Relaxed surfaces of SbGaO4 (Cmmm)

Miller indices refer to the conventional cell with roughly a = 6.3 Å, b = 6.6 Å, c = 3.1 Å. A slab's termination, or an adsorbate's site, needn't be the most stable one. Unless it was free, the lattice is the bulk crystal's, which may come from another functional.

A (010) slab (5 Ga, 20 O and 5 Sb atoms), relaxed in r2SCAN:
30
Lattice="3.0628 0 0 0 6.3801 0 0 0 30.0858" pbc="T T F"
O 1.531 0 7.092
Sb 0 0 8.301
O 0 1.996 8.336
O 0 4.384 8.336
Ga 1.531 3.19 8.56
O 1.531 0 9.677
O 1.531 3.19 10.48
Ga 1.531 0 11.671
O 0 1.242 11.73
O 0 5.138 11.73
Sb 0 3.19 11.776
O 1.531 3.19 13.042
O 1.531 0 13.746
Sb 0 0 15.043
O 0 1.959 15.043
Ga 1.531 3.19 15.043
O 0 4.421 15.043
O 1.531 0 16.34
O 1.531 3.19 17.044
Sb 0 3.19 18.31
Ga 1.531 0 18.415
O 0 1.242 18.356
O 0 5.138 18.356
O 1.531 3.19 19.606
O 1.531 0 20.409
Ga 1.531 3.19 21.526
O 0 1.996 21.749
O 0 4.384 21.749
Sb 0 0 21.784
O 1.531 0 22.994

A (111) slab (5 Ga, 20 O and 5 Sb atoms), relaxed in r2SCAN:
30
Lattice="4.5949 0 0 0.1655 5.5196 0 0 0 26.0339" pbc="T T F"
O 3.163 1.213 7.136
O 3.83 3.956 7.055
Sb 4.542 5.464 7.944
Ga 2.625 2.801 7.955
O 1.508 4.355 8.586
O 0.868 1.562 8.651
O 3.219 2.886 9.747
O 3.631 0.09 9.764
Sb 4.618 1.701 10.452
Ga 2.335 4.47 10.475
O 0.916 3.313 11.226
O 1.355 0.53 11.252
O 3.689 1.798 12.232
O 3.212 4.555 12.261
Ga 2.215 0.639 13.017
Sb 4.595 3.399 13.017
O 1.383 2.243 13.773
O 0.906 5 13.802
O 3.074 0.748 14.781
O 3.679 3.485 14.808
Ga 2.26 2.328 15.559
Sb 4.572 5.097 15.582
O 0.799 1.188 16.27
O 1.376 3.912 16.287
O 3.087 2.443 17.447
O 3.727 5.236 17.383
Sb 0.053 1.334 18.09
Ga 1.97 3.997 18.079
O 1.266 0.065 18.898
O 0.765 2.842 18.978

A (311) slab (7 Ga, 28 O and 7 Sb atoms), relaxed in r2SCAN:
42
Lattice="5.5221 0 0 2.2624 6.9289 0 0 0 27.5197" pbc="T T F"
O 0.855 0.053 7.128
O 6.751 4.858 8.084
Sb 2.161 6.487 8.565
O 2.754 2.347 8.772
Ga 1.205 3.229 8.9
O 5.42 1.927 9.115
O 6.114 6.865 9.79
O 3.36 6.404 10.17
Sb 3.848 1.91 10.251
Ga 4.975 5.418 10.549
O 6.416 4.161 10.59
O 3.741 3.86 10.888
O 2.192 1.878 11.504
O 4.921 1.529 11.884
Ga 0.939 0.381 11.999
Sb 2.137 3.784 12.089
O 4.774 6.146 12.256
O 2.022 5.742 12.559
O 6.015 3.793 13.254
O 3.263 3.436 13.648
Ga 4.817 2.261 13.76
Sb 5.948 5.725 13.76
O 0.848 1.086 13.872
O 3.619 0.729 14.266
O 4.352 5.709 14.961
O 7.122 5.305 15.264
Sb 1.974 0.738 15.431
Ga 3.173 4.141 15.521
O 4.713 2.993 15.636
O 1.92 2.643 16.016
O 0.37 0.662 16.631
O 3.218 0.361 16.929
Ga 6.921 6.032 16.97
Sb 5.786 2.612 17.268
O 3.014 5.047 17.349
O 5.782 4.586 17.729
O 4.214 2.595 18.404
Ga 2.906 1.293 18.619
O 1.357 2.175 18.748
Sb 4.213 4.964 18.954
O 5.145 6.593 19.436
O 3.257 4.469 20.392

A (110) slab (6 Ga, 24 O and 6 Sb atoms), relaxed in r2SCAN:
36
Lattice="4.5949 0 0 0 6.1255 0 0 0 28.0558" pbc="T T F"
O 1.16 3.107 7.879
O 1.16 6.081 7.879
Ga 1.931 1.531 7.961
O 3.633 1.531 8.521
O 3.561 4.594 8.625
Sb 4.557 3.133 9.403
Sb 4.557 6.056 9.403
O 1.006 1.531 10.155
O 0.961 4.594 10.346
O 3.269 0.031 10.873
O 3.269 3.032 10.873
Ga 2.379 1.531 11.743
Ga 2.383 4.594 11.717
O 1.502 0.01 12.598
O 1.502 3.053 12.598
O 3.817 4.594 13.141
O 3.815 1.531 13.163
Sb 0.165 0 14.028
Sb 0.165 3.063 14.028
O 1.109 1.531 14.915
O 1.111 4.594 14.893
O 3.424 3.073 15.458
O 3.424 6.115 15.458
Ga 2.543 1.531 16.338
Ga 2.547 4.594 16.313
O 1.657 3.093 17.183
O 1.657 6.095 17.183
O 3.965 1.531 17.71
O 3.92 4.594 17.901
Sb 0.369 0.07 18.653
Sb 0.369 2.993 18.653
O 1.365 1.531 19.431
O 1.293 4.594 19.535
Ga 2.995 4.594 20.095
O 3.765 0.045 20.177
O 3.765 3.018 20.177

A (401) slab (16 Ga, 64 O and 16 Sb atoms), relaxed in r2SCAN:
96
Lattice="7.6574 0 0 1.9442 11.931 0 0 0 25.5975" pbc="T T F"
Sb 1.941 11.838 7.103
O 8.318 4.707 7.152
O 7.217 5.665 7.188
O 6.287 10.413 7.484
O 0.811 1.776 7.632
O 3.843 11.483 7.607
O 5.627 7.703 7.676
Ga 4.842 9.368 8.015
Ga 7.489 3.359 8.091
O 5.812 2.751 8.16
O 3.018 8.946 8.183
Sb 7.169 7.119 8.548
Sb 2.428 1.091 8.665
O 8.833 11.571 8.831
O 3.991 5.459 8.936
O 3.109 2.902 8.99
O 1.418 6.612 9.095
O 7.993 8.878 9.088
Ga 7.04 10.682 9.136
O 4.27 0.657 9.15
Ga 2.326 4.896 9.372
O 0.64 3.922 9.69
Sb 2.122 8.357 9.812
O 5.323 9.918 9.783
Sb 4.921 2.436 9.85
O 1.59 0.786 10.321
O 6.48 6.667 10.273
O 6.704 1.782 10.621
Ga 4.682 5.919 10.59
O 5.636 4.094 10.673
O 3.829 7.752 10.668
O 2.684 10.082 10.72
Ga 9.459 11.857 10.714
O 7.731 11.057 10.975
O 2.938 5.054 11.17
Sb 7.38 3.496 11.417
Sb 4.457 9.477 11.451
O 4.057 1.985 11.61
O 8.89 7.921 11.621
Ga 7.179 7.099 12.122
O 6.275 8.894 12.087
O 5.142 11.259 12.103
Ga 2.36 1.117 12.17
O 1.474 2.915 12.173
O 8.007 5.24 12.151
O 5.417 6.269 12.423
O 0.601 0.326 12.478
Sb 6.95 10.657 12.72
Sb 2.137 4.694 12.878
O 6.541 3.094 13.12
O 3.669 9.082 13.174
O 5.668 0.505 13.424
Ga 4.783 2.303 13.428
O 8.737 10.111 13.446
O 3.945 4.092 13.494
O 2.811 6.457 13.511
Ga 1.907 8.252 13.475
O 3.086 1.435 13.987
O 7.853 7.43 13.976
Sb 4.63 5.874 14.147
Sb 9.364 11.855 14.18
O 6.148 10.297 14.427
O 1.355 4.294 14.622
Ga 7.285 3.494 14.883
O 6.402 5.269 14.877
O 5.258 7.599 14.93
O 3.451 11.257 14.924
O 0.438 1.638 14.977
Ga 4.405 9.432 15.008
O 5.552 2.634 15.277
O 2.606 8.684 15.324
Sb 2.221 0.984 15.747
O 3.763 5.433 15.815
Sb 6.964 6.994 15.785
O 8.446 11.429 15.907
Ga 6.761 10.455 16.226
O 2.872 2.763 16.447
Ga 2.046 4.669 16.462
O 1.093 6.473 16.51
O 7.669 8.739 16.502
O 4.034 0.518 16.607
O 5.096 9.892 16.662
O 7.911 3.78 16.767
Sb 4.714 2.329 16.932
Sb 1.917 8.232 17.049
O 1.33 0.669 17.438
O 6.069 6.405 17.415
Ga 7.31 0.061 17.507
Ga 4.244 5.983 17.582
O 3.46 7.648 17.922
O 6.331 1.644 17.966
O 5.244 3.868 17.99
O 2.8 4.938 18.113
O 1.869 9.686 18.41
O 8.426 10.644 18.446
Sb 7.145 3.513 18.495

A (421) slab (16 Ga, 64 O and 16 Sb atoms), relaxed in r2SCAN:
96
Lattice="9.0149 0 0 -0.6906 11.0226 0 0 0 24.6854" pbc="T T F"
O 6.871 0.858 6.828
O 2.083 6.52 6.769
O 1.825 0.666 6.891
Sb 8.712 0.216 7.106
O 6.127 7.916 7.409
Ga 5.517 0.738 8.051
O 4.43 4.86 8.052
Ga 5.114 6.552 8.076
O -0.257 7.402 8.097
O 3.746 10.347 8.153
O 0.067 1.816 8.265
O 4.12 2.086 8.333
Sb 2.091 1.743 8.439
Sb 1.582 7.241 8.404
O 3.633 7.579 8.639
O 8.143 10.062 8.654
O 8.636 4.378 8.812
Ga 7.284 8.226 8.884
Ga 7.758 2.827 9.326
O 2.226 3.484 9.324
O 6.618 1.233 9.508
O 1.75 8.994 9.472
Sb 4.208 3.729 9.601
O 6.271 6.645 9.567
Sb 3.745 9.21 9.706
O 6.182 3.844 9.934
O 5.759 9.431 9.864
O 2.091 0.656 9.991
O 1.726 6.166 10.008
Ga 0.325 10.064 10.334
Ga 0.634 4.629 10.359
O 8.275 8.508 10.664
O 8.783 2.904 10.878
O 4.247 5.295 10.886
O 3.904 10.84 10.909
Sb 6.231 5.494 11.1
Sb 5.896 10.99 11.08
O 8.578 0.162 11.199
O 4.145 2.554 11.231
O 8.212 5.721 11.205
O 3.757 8.062 11.34
Ga 3.15 0.908 11.711
Ga 2.783 6.407 11.706
O 1.757 4.767 11.994
O 1.397 10.292 12.001
O 6.708 1.602 12.242
O 6.295 7.167 12.213
Sb 8.285 7.404 12.258
Sb 8.709 1.744 12.427
O 1.271 7.546 12.443
O 1.684 1.981 12.472
O 6.222 4.381 12.692
O 5.891 9.879 12.685
Ga 5.196 2.741 12.979
Ga 4.829 8.24 12.974
O 4.222 1.086 13.345
O 8.782 3.427 13.48
O 3.834 6.594 13.455
O 8.416 8.986 13.486
Sb 1.748 3.654 13.585
Sb 1.393 9.18 13.605
O 3.732 3.853 13.8
O 8.212 6.244 13.807
O 3.384 9.33 13.776
O 8.719 0.64 14.021
Ga 7.345 4.519 14.326
Ga 6.964 10.107 14.351
O 6.253 2.982 14.678
O 5.888 8.492 14.694
O 1.797 5.304 14.751
O 1.529 10.74 14.821
Sb 3.544 10.961 14.98
O 1.708 2.503 15.119
Sb 3.771 5.419 15.084
O 6.229 0.154 15.214
O 1.361 7.915 15.178
O 5.753 5.664 15.361
Ga 0.221 6.321 15.359
Ga 0.695 0.922 15.801
O 8.358 4.77 15.873
O 4.346 1.569 16.047
O 8.16 10.108 16.032
Sb 5.888 7.405 16.246
Sb 6.397 1.907 16.281
O 3.859 7.062 16.352
O 7.912 7.332 16.42
O 3.542 9.824 16.532
O 8.236 1.746 16.589
Ga 2.865 2.596 16.609
O 3.549 4.288 16.634
Ga 2.462 8.411 16.634
O 1.852 1.232 17.277
Sb 8.282 8.932 17.58
O 6.154 8.482 17.794
O 5.896 2.628 17.916
O 1.108 8.29 17.857

A (131) slab (6 Ga, 24 O and 6 Sb atoms), relaxed in r2SCAN:
36
Lattice="5.5221 0 0 -1.987 6.7925 0 0 0 23.9504" pbc="T T F"
O 4.503 1.724 7.068
O 1.588 1.083 7.569
O 1.982 5.714 7.658
Sb 5.411 0.11 7.764
Ga -0.913 3.333 7.926
O -0.84 5.239 7.948
O 0.695 3.442 8.852
Ga 0.848 5.357 9.165
O 3.321 3.058 9.269
Sb 1.732 1.846 9.369
O 0.056 0.75 9.622
O 2.85 0.358 9.92
O 2.264 5.267 10.579
O -0.514 4.91 10.919
Ga 4.386 0.344 11.168
O 1.784 2.571 11.241
Sb 3.376 3.777 11.174
O 4.51 2.254 11.64
O 0.449 0.343 12.31
O 3.175 0.026 12.71
Ga 0.572 2.253 12.782
Sb -0.404 5.612 12.776
O 3.485 4.479 13.032
O 0.707 4.123 13.372
O 2.109 2.239 14.03
O 4.902 1.847 14.328
Sb 3.227 0.752 14.581
O -0.35 6.332 14.682
Ga 2.124 4.032 14.786
O 2.277 5.947 15.099
O 3.812 4.151 16.003
Ga -1.638 6.057 16.025
Sb -0.453 2.487 16.187
O 0.99 3.675 16.293
O 3.371 1.514 16.382
O 0.456 0.873 16.882
